Relaxed structures from a DFT study of atomic Cl adsorbed on amorphous Si2N2O with 1.7 NH2, 3.4 OH and 3.4 NH per nm²

They can include metastable forms and reference structures, such as a clean host or a free molecule. Learned potentials proposed many of the starting structures, and made any amorphous part.

A slab (ClH24N38O18Si35, net moment 1 μB), relaxed in r2SCAN+rVV10 with the first 43 atoms held:
116
Lattice="10.922 0 0 0.0679 10.7905 0 0 0 29" pbc="T T F"
H 0.708 9.594 5
H 10.115 7.177 5.79
N 0.896 10.101 5.853
H 7.609 5.787 5.981
H 4.85 7.588 6.139
H 3.106 3.447 6.18
H 0.412 4.178 6.151
H 6.426 8.573 6.28
H 3.903 5.499 6.486
H 7.761 3.693 6.649
O 9.733 1.228 6.785
H 4.053 0.94 6.923
N 7.094 8.241 6.956
Si 10.594 10.637 6.956
N 2.712 3.195 7.079
Si 4.576 6.609 7.206
Si 7.427 6.565 7.23
Si 10.137 7.73 7.165
N 9.49 9.339 7.226
N 7.232 0.273 7.261
Si 1.631 9.395 7.302
H 3.095 9.39 7.338
N 7.762 3.068 7.436
Si 1.142 3.917 7.402
H 6.286 0.528 7.525
Si 8.35 1.5 7.583
N 0.922 7.84 7.628
Si 3.59 1.934 7.909
Si 7.85 9.495 7.861
N 6.018 6.035 8.082
N 8.939 6.819 8.06
N 0.775 10.541 8.269
N 3.588 7.161 8.469
O 0.424 2.97 8.571
N 1.164 5.246 8.554
Si 1.85 6.815 8.665
O 4.874 2.335 8.835
O 2.588 1.441 9.069
Si 8.107 3.356 9.133
N 8.503 1.684 9.304
N 9.365 4.446 9.44
Si 9.002 6.091 9.548
Si 0.161 4.258 9.594
Si 1.456 0.443 9.609
N 7.651 9.658 9.611
Si 6.164 5.464 9.729
N 6.687 3.828 9.953
Si 3.83 7.168 10.188
Si 7.765 0.539 10.255
Si 5.566 2.567 10.289
O 10.331 6.612 10.296
N 2.102 7.256 10.347
O 2.448 10.028 10.263
N 7.523 6.308 10.392
O 4.796 5.887 10.497
N 0.433 1.044 10.886
N 6.265 1.108 10.962
Si 1.786 8.781 11.057
N 0.121 9.111 11.065
O 4.4 8.355 11.155
O 4.593 3.361 11.292
N 0.415 4.025 11.324
Si 7.959 9.213 11.318
N 8.794 10.73 11.536
Si 10.418 7.643 11.559
Si 10.464 10.621 11.684
Si 0.831 2.423 11.875
Si 8.006 6.412 12.034
N 8.819 7.919 11.981
N 2.449 2.234 12.334
N 6.627 9.337 12.418
Si 5.921 0.193 12.45
Si 3.684 3.371 12.602
Si 3.954 9.023 12.618
Si 10.744 5.077 12.725
N 0.365 6.749 12.705
N 2.298 8.692 12.708
N 4.302 10.7 12.731
N 8.976 5.166 12.78
O 3.202 4.829 13.099
O 10.888 2.15 13.259
N 6.868 6.481 13.293
O 10.726 10.47 13.306
Si 3.24 1.139 13.44
O 6.604 1.009 13.693
Si 6.488 8.118 13.711
O 6.781 3.72 13.836
Si 1.37 7.684 13.783
N 4.376 2.423 13.878
N 4.765 8.196 13.925
Si 7.679 5.068 14.008
N 0.642 4.575 14.144
Si 0.323 0.883 14.235
Si 6.026 2.373 14.38
H 4.206 7.478 14.403
N 2.002 0.697 14.529
Si 2.274 5.028 14.462
H 0.341 3.729 14.6
H 10.762 9.078 14.552
N 2.389 6.703 14.761
O 0.502 8.474 14.911
O 7.309 8.479 15.064
H 2.247 0.039 15.264
H 3.357 3.4 15.487
N 8.057 5.257 15.636
H 9.523 0.921 15.652
O 10.483 0.98 15.657
O 2.847 4.189 15.725
H 2.288 6.956 15.739
H 6.825 9.079 15.651
Cl 4.538 9.72 15.927
N 6.344 2.256 16.048
H 8.511 6.101 15.952
H 8.289 4.459 16.207
H 6.023 1.417 16.514
H 6.166 3.064 16.628

A slab (ClH24N38O18Si35, net moment 1 μB), relaxed in r2SCAN+rVV10 with the first 43 atoms held:
116
Lattice="10.922 0 0 0.0679 10.7905 0 0 0 29" pbc="T T F"
H 0.708 9.594 5
H 10.115 7.177 5.79
N 0.896 10.101 5.853
H 7.609 5.787 5.981
H 4.85 7.588 6.139
H 3.106 3.447 6.18
H 0.412 4.178 6.151
H 6.426 8.573 6.28
H 3.903 5.499 6.486
H 7.761 3.693 6.649
O 9.733 1.228 6.785
H 4.053 0.94 6.923
N 7.094 8.241 6.956
Si 10.594 10.637 6.956
N 2.712 3.195 7.079
Si 4.576 6.609 7.206
Si 7.427 6.565 7.23
Si 10.137 7.73 7.165
N 9.49 9.339 7.226
N 7.232 0.273 7.261
Si 1.631 9.395 7.302
H 3.095 9.39 7.338
N 7.762 3.068 7.436
Si 1.142 3.917 7.402
H 6.286 0.528 7.525
Si 8.35 1.5 7.583
N 0.922 7.84 7.628
Si 3.59 1.934 7.909
Si 7.85 9.495 7.861
N 6.018 6.035 8.082
N 8.939 6.819 8.06
N 0.775 10.541 8.269
N 3.588 7.161 8.469
O 0.424 2.97 8.571
N 1.164 5.246 8.554
Si 1.85 6.815 8.665
O 4.874 2.335 8.835
O 2.588 1.441 9.069
Si 8.107 3.356 9.133
N 8.503 1.684 9.304
N 9.365 4.446 9.44
Si 9.002 6.091 9.548
Si 0.161 4.258 9.594
Si 1.457 0.442 9.609
N 7.65 9.655 9.612
Si 6.162 5.463 9.727
N 6.686 3.827 9.953
Si 3.832 7.171 10.188
Si 7.764 0.537 10.252
Si 5.566 2.564 10.29
O 10.332 6.608 10.295
N 2.103 7.257 10.347
O 2.448 10.029 10.265
N 7.521 6.306 10.389
O 4.795 5.887 10.497
N 0.432 1.042 10.884
N 6.263 1.104 10.958
Si 1.791 8.781 11.062
N 0.124 9.108 11.069
O 4.401 8.359 11.156
O 4.603 3.358 11.306
N 0.418 4.021 11.323
Si 7.963 9.215 11.32
N 8.797 10.731 11.531
Si 10.419 7.64 11.558
Si 10.465 10.619 11.683
Si 0.833 2.417 11.874
Si 7.998 6.409 12.031
N 8.817 7.913 11.976
N 2.452 2.225 12.329
N 6.639 9.35 12.428
Si 5.926 0.203 12.457
Si 3.68 3.366 12.607
Si 3.962 9.015 12.632
Si 10.75 5.073 12.716
N 0.367 6.743 12.703
N 2.301 8.693 12.713
N 8.977 5.161 12.772
N 4.311 10.696 12.753
O 3.184 4.819 13.1
O 10.89 2.151 13.258
N 6.86 6.466 13.29
O 10.721 10.471 13.305
Si 3.234 1.133 13.446
O 6.615 1.051 13.673
Si 6.505 8.124 13.702
Si 1.37 7.683 13.784
N 4.36 2.424 13.894
N 4.783 8.177 13.919
O 6.731 3.769 13.959
Si 7.707 5.068 14.008
Si 0.316 0.882 14.237
N 0.623 4.579 14.153
H 4.244 7.417 14.345
Si 6.004 2.369 14.414
N 1.993 0.694 14.53
Si 2.261 5.024 14.467
H 10.758 9.085 14.524
H 0.335 3.709 14.576
N 2.381 6.695 14.756
O 0.476 8.464 14.898
O 7.389 8.585 14.982
H 2.242 0.01 15.243
H 3.322 3.379 15.478
N 8.259 5.303 15.593
H 7.579 7.899 15.632
H 9.512 0.888 15.651
O 10.47 0.978 15.655
O 2.837 4.181 15.726
H 9.179 5.7 15.725
H 2.367 6.984 15.728
Cl 4.281 9.536 15.942
N 6.294 2.153 16.076
H 8.077 4.589 16.284
H 6.11 1.225 16.437
H 5.958 2.843 16.732
